Relaxed structures from a DFT study of gaseous BH2(NEtMe); name: (ethylmethylamino)borane

They can include metastable forms and fragments. An ion may have rearranged or come apart. Learned potentials proposed many of the starting structures.

The neutral form of BH2(NEtMe) (1 B, 3 C, 10 H and 1 N atoms, singlet), relaxed in ωB97X-D3(BJ):
15
pbc="F F F"
B 0.313 1.08 -1.58
H -0.238 1.016 -2.646
H 1.328 1.706 -1.431
C 1.014 -0.889 1.237
C 0.377 0.44 0.837
N -0.237 0.418 -0.492
C -1.467 -0.359 -0.575
H 1.79 -1.178 0.511
H 1.485 -0.802 2.229
H 0.275 -1.703 1.292
H -0.392 0.727 1.578
H 1.139 1.231 0.838
H -1.289 -1.425 -0.359
H -2.212 0.015 0.149
H -1.886 -0.277 -1.586

The cation of BH2(NEtMe) (1 B, 3 C, 10 H and 1 N atoms, charge +1, doublet), relaxed in ωB97X-D3(BJ):
15
pbc="F F F"
B 0.37 1.006 -1.548
H -0.325 1.532 -2.358
H 1.559 0.966 -1.562
C 1.167 -0.83 1.138
C 0.277 0.412 0.919
N -0.311 0.351 -0.408
C -1.561 -0.347 -0.588
H 1.986 -0.866 0.406
H 1.601 -0.753 2.146
H 0.581 -1.757 1.079
H -0.537 0.447 1.659
H 0.885 1.327 0.99
H -1.637 -1.19 0.113
H -2.371 0.375 -0.355
H -1.684 -0.673 -1.63
